Relaxed surfaces of Cd2Sn2SbP3 (C2)

Miller indices refer to the conventional cell with roughly a = 13.4 Å, b = 6.1 Å, c = 6.2 Å, beta = 116.6°. A slab's termination, or an adsorbate's site, needn't be the most stable one. Unless it was free, the lattice is the bulk crystal's, which may come from another functional.

A (101) slab (10 Cd, 15 P, 5 Sb and 10 Sn atoms), relaxed in r2SCAN+rVV10:
40
Lattice="6.0289 0 0 0 16.9096 0 0 0 23.1024" pbc="T T F"
Sb 4.851 14.986 6.719
P 4.746 10.683 6.988
P 4.688 2.522 7.244
P 4.645 6.503 7.15
Cd 3.385 12.771 7.597
Cd 3.443 0.27 7.667
Sn 3.606 8.71 7.753
Sn 3.411 4.53 7.963
Sn 0 15.042 9.23
P 1.486 0.214 9.304
Sn 0.119 2.322 9.31
Cd 5.84 11.019 9.342
P 1.503 12.974 9.342
P 1.488 4.462 9.524
Cd 5.868 6.431 9.502
Sb 1.438 8.71 9.453
Cd 2.925 0.084 11.399
Sn 3.044 12.954 11.37
P 4.559 15.005 11.373
Sb 4.512 2.408 11.551
P 4.486 10.863 11.551
Cd 2.925 4.731 11.703
P 4.559 6.72 11.73
Sn 3.044 8.772 11.733
P 1.488 0.354 13.578
Sb 1.438 13.015 13.649
Cd 5.868 15.295 13.601
Sn 0.119 2.494 13.792
P 1.486 4.601 13.798
P 1.503 8.751 13.761
Cd 5.84 10.706 13.76
Sn 0 6.683 13.872
Sn 3.411 0.285 15.139
Sn 3.606 13.015 15.349
Cd 3.443 4.545 15.435
Cd 3.385 8.954 15.506
P 4.688 2.294 15.858
P 4.645 15.222 15.952
P 4.746 11.043 16.114
Sb 4.851 6.74 16.383

A (101) slab (16 Cd, 24 P, 8 Sb and 16 Sn atoms), relaxed in r2SCAN+rVV10 with the first 20 atoms held:
64
Lattice="6.0289 0 0 0 16.9096 0 0 0 29.5191" pbc="T T F"
P 4.672 6.688 11.595
Sn 3.221 8.772 11.635
Sn 0.206 6.671 13.607
P 1.657 8.755 13.646
P 1.657 0.406 13.734
P 1.617 4.58 13.69
Cd 0.006 10.735 13.686
Sb 1.575 13.035 13.69
Cd 0.006 15.335 13.694
Sn 0.206 2.49 13.773
Sn 3.221 0.389 15.746
P 4.672 2.473 15.785
Cd 3.021 4.453 15.825
Sb 4.59 6.753 15.829
Cd 3.021 9.053 15.833
P 4.631 15.208 15.829
P 4.672 11.033 15.873
Sn 3.221 13.117 15.912
Sn 0.206 11.016 17.884
P 1.657 13.1 17.924
Sb 5.01 14.962 6.774
P 4.884 10.692 6.993
P 4.749 6.474 7.054
P 4.823 2.461 7.252
Cd 3.566 0.22 7.727
Sn 3.75 8.693 7.7
Cd 3.515 12.77 7.656
Sn 3.551 4.49 7.915
Sn 0.262 2.285 9.317
Cd 6.007 11.033 9.332
Sn 0.137 15.035 9.297
P 1.639 0.189 9.39
Cd 6.016 6.406 9.369
Sb 1.57 8.698 9.39
P 1.665 12.983 9.429
P 1.621 4.44 9.474
Sb 4.622 2.343 11.537
P 4.641 10.86 11.529
Sn 3.217 12.967 11.458
P 4.717 15.019 11.454
Cd 3.003 0.036 11.551
Cd 3.095 4.664 11.632
Cd 0.08 15.124 17.887
Sb 1.608 0.535 17.982
Cd 6.017 2.842 17.968
P 1.627 8.928 17.99
P 1.703 4.769 18.065
Sn 0.202 6.821 18.061
P 4.635 15.348 20.045
P 4.653 2.689 20.129
P 4.679 6.805 20.09
Sb 4.585 11.09 20.13
Cd 3.001 13.382 20.15
Sn 3.276 0.593 20.202
Sn 3.152 4.753 20.222
Cd 2.992 8.755 20.187
Sn 0.537 15.298 21.604
Cd 0.552 2.659 21.792
Sn 0.735 11.095 21.819
Cd 0.5 7.019 21.863
P 1.809 0.417 22.267
P 1.869 9.096 22.526
P 1.735 13.314 22.465
Sb 1.995 4.826 22.745
